Relaxed crystal structures

TlMgGaO4 (R3m), relaxed in r2SCAN:
{"group": "R3m", "cell": {"a": 3.405, "c": 25.509}, "sites": [["Tl", "3a", 0, 0, 0], ["Mg", "3a", 0, 0, 0.2117], ["Ga", "3a", 0, 0, 0.7874], ["O", "3a", 0, 0, 0.1241], ["O", "3a", 0, 0, 0.2901], ["O", "3a", 0, 0, 0.7126], ["O", "3a", 0, 0, 0.8632]]}

MgScGaO4 (R3m), relaxed in r2SCAN:
{"group": "R3m", "cell": {"a": 3.296, "c": 25.057}, "sites": [["Sc", "3a", 0, 0, 0], ["Mg", "3a", 0, 0, 0.2148], ["Ga", "3a", 0, 0, 0.7842], ["O", "3a", 0, 0, 0.1197], ["O", "3a", 0, 0, 0.2941], ["O", "3a", 0, 0, 0.7073], ["O", "3a", 0, 0, 0.8625]]}

MgGa2O4 (R3m), relaxed in r2SCAN:
{"group": "R3m", "cell": {"a": 5.88, "c": 14.364}, "sites": [["Mg", "3a", 0, 0, 0], ["Mg", "3a", 0, 0, 0.377], ["Ga", "3a", 0, 0, 0.6184], ["Ga", "9b", 0.8374, 0.1626, 0.1637], ["O", "3a", 0, 0, 0.2402], ["O", "3a", 0, 0, 0.753], ["O", "9b", 0.1544, 0.8456, 0.0893], ["O", "9b", 0.842, 0.158, 0.9095]]}

Li2GaAlO4 (R3m), relaxed in r2SCAN:
{"group": "R3m", "cell": {"a": 2.839, "c": 29.241}, "sites": [["Ga", "3a", 0, 0, 0], ["Al", "3a", 0, 0, 0.8298], ["Li", "3a", 0, 0, 0.4162], ["Li", "3a", 0, 0, 0.9144], ["O", "3a", 0, 0, 0.7041], ["O", "3a", 0, 0, 0.1287], ["O", "3a", 0, 0, 0.5315], ["O", "3a", 0, 0, 0.2951]]}

Li5Ga2Al3O10 (R3m), relaxed in r2SCAN:
{"group": "R3m", "cell": {"a": 2.836, "c": 72.022}, "sites": [["Ga", "3a", 0, 0, 0], ["Ga", "3a", 0, 0, 0.4659], ["Al", "3a", 0, 0, 0.733], ["Al", "3a", 0, 0, 0.1989], ["Al", "3a", 0, 0, 0.9309], ["Li", "3a", 0, 0, 0.367], ["Li", "3a", 0, 0, 0.099], ["Li", "3a", 0, 0, 0.8329], ["Li", "3a", 0, 0, 0.565], ["Li", "3a", 0, 0, 0.9652], ["O", "3a", 0, 0, 0.6819], ["O", "3a", 0, 0, 0.0523], ["O", "3a", 0, 0, 0.4136], ["O", "3a", 0, 0, 0.784], ["O", "3a", 0, 0, 0.1479], ["O", "3a", 0, 0, 0.5182], ["O", "3a", 0, 0, 0.8796], ["O", "3a", 0, 0, 0.2503], ["O", "3a", 0, 0, 0.6118], ["O", "3a", 0, 0, 0.3178]]}

BeGaAlO4 (R3m), relaxed in r2SCAN:
{"group": "R3m", "cell": {"a": 3.002, "c": 23.94}, "sites": [["Ga", "3a", 0, 0, 0], ["Be", "3a", 0, 0, 0.2241], ["Al", "3a", 0, 0, 0.7901], ["O", "3a", 0, 0, 0.1232], ["O", "3a", 0, 0, 0.2916], ["O", "3a", 0, 0, 0.709], ["O", "3a", 0, 0, 0.8708]]}
